Relaxed structures: In0.0625Ga0.9375As/AlP0.625Sb0.375 on In0.0625Ga0.9375As(001)

Each layer is strained to the substrate's lattice, and an alloy is one quasirandom cell.

Bulk AlP0.625Sb0.375, strained in its (001) plane (AlP0.625Sb0.375), relaxed in r2SCAN+rVV10:
{"group": "Pm", "cell": {"a": 8.03, "b": 8.03, "c": 11.5, "beta": 90.0}, "sites": [["Al", "1a", 0.0011, 0, 0.0903], ["Al", "1a", 0.0198, 0, 0.5684], ["Al", "1a", 0.4754, 0, 0.5475], ["Al", "1a", 0.4987, 0, 0.085], ["Al", "1b", 0.003, 0.5, 0.5553], ["Al", "1b", 0.0164, 0.5, 0.076], ["Al", "1b", 0.4797, 0.5, 0.0712], ["Al", "1b", 0.5009, 0.5, 0.5341], ["Al", "2c", 0.2325, 0.2709, 0.8164], ["Al", "2c", 0.2466, 0.2521, 0.315], ["Al", "2c", 0.752, 0.269, 0.3034], ["Al", "2c", 0.7716, 0.2501, 0.8006], ["P", "1a", 0.2397, 0, 0.4285], ["P", "1b", 0.2428, 0.5, 0.9459], ["P", "1b", 0.2446, 0.5, 0.4304], ["P", "1b", 0.7577, 0.5, 0.4305], ["P", "2c", 0.0051, 0.2566, 0.195], ["P", "2c", 0.0097, 0.2561, 0.6794], ["P", "2c", 0.4939, 0.2564, 0.1949], ["Sb", "1a", 0.2451, 0, 0.9435], ["Sb", "1a", 0.7547, 0, 0.4323], ["Sb", "1a", 0.7551, 0, 0.9444], ["Sb", "1b", 0.753, 0.5, 0.9436], ["Sb", "2c", 0.4948, 0.2566, 0.6819]]}

A superlattice of the two layers (24 Al, 24 As, 22 Ga, 2 In, 17 P and 7 Sb atoms), relaxed in r2SCAN:
96
Lattice="8.0299 0 0 0 8.0299 0 0 0 34.2832" pbc="T T T"
In 0 0.001 0.593
Ga 0 4.003 0.62
Ga 4.015 0.124 0.705
Ga 4.015 3.898 0.726
As 1.983 3.991 2.107
As 6.047 3.991 2.107
As 2.07 0.024 2.17
As 5.96 0.024 2.17
Ga 2.022 6.011 3.533
Ga 6.008 6.011 3.533
Ga 1.992 2.019 3.579
Ga 6.038 2.019 3.579
As 0 2.007 5.008
As 4.015 2.019 4.977
As 0 6.024 4.953
As 4.015 6.012 4.971
Ga 4.015 0 6.394
Ga 0 4.026 6.405
Ga 4.015 4.016 6.389
Ga 0 8.02 6.408
As 2.024 4.019 7.809
As 6.006 4.019 7.809
As 2.012 8.026 7.83
As 6.018 8.026 7.83
Ga 2.024 2.02 9.239
Ga 6.006 2.021 9.239
Ga 2.026 6.009 9.245
Ga 6.004 6.009 9.245
As 0 2.091 10.617
As 0 5.938 10.619
As 4.015 2.003 10.699
As 4.015 6.026 10.697
In 0 0 12.149
Ga 0 4.014 12.123
Ga 4.015 4.018 12.121
Ga 4.015 8.025 12.142
As 2.013 4.017 13.554
As 6.017 4.017 13.554
As 2.105 8.023 13.661
As 5.925 8.023 13.661
Ga 2.043 2.033 15.014
Ga 5.987 2.033 15.014
Ga 2.026 5.991 15.035
Ga 6.004 5.991 15.035
As 0 2.021 16.385
As 0 6.002 16.443
As 4.015 2.04 16.484
As 4.015 5.986 16.488
Al 0 0.027 17.801
Al 0 3.979 17.86
Al 4.015 4.013 17.942
Al 4.015 8.028 17.857
P 1.982 0.02 19.145
P 6.047 0.02 19.145
P 1.977 3.99 19.234
P 6.053 3.99 19.234
Al 1.885 6.057 20.47
Al 6.145 6.057 20.47
Al 1.993 1.964 20.56
Al 6.037 1.964 20.56
P 4.015 1.915 21.891
P 0 1.954 21.9
P 0 6.094 21.909
Sb 4.015 6.068 21.988
Al 0 4.02 23.108
Al 4.015 3.804 23.282
Al 0 0.025 23.362
Al 4.015 0.17 23.532
P 1.952 0.08 24.803
P 6.078 0.08 24.803
Sb 1.949 3.969 24.833
Sb 6.081 3.969 24.833
Al 2.003 6.2 26.207
Al 6.027 6.2 26.207
Al 1.834 1.86 26.391
Al 6.196 1.86 26.391
P 0 1.931 27.895
Sb 4.015 1.942 27.854
Sb 0 6.061 27.872
Sb 4.015 6.089 27.865
Al 0 3.846 29.318
Al 0 0.135 29.437
Al 4.015 4.003 29.44
Al 4.015 0.01 29.595
P 1.975 3.958 30.713
P 6.054 3.958 30.713
P 1.955 0.047 30.835
P 6.075 0.047 30.835
Al 1.857 5.981 32.013
Al 6.173 5.981 32.013
Al 2.014 2.042 32.182
Al 6.016 2.042 32.182
P 4.015 2.023 33.548
P 0 2.117 33.464
P 0 5.907 33.456
Sb 4.015 6.012 33.498
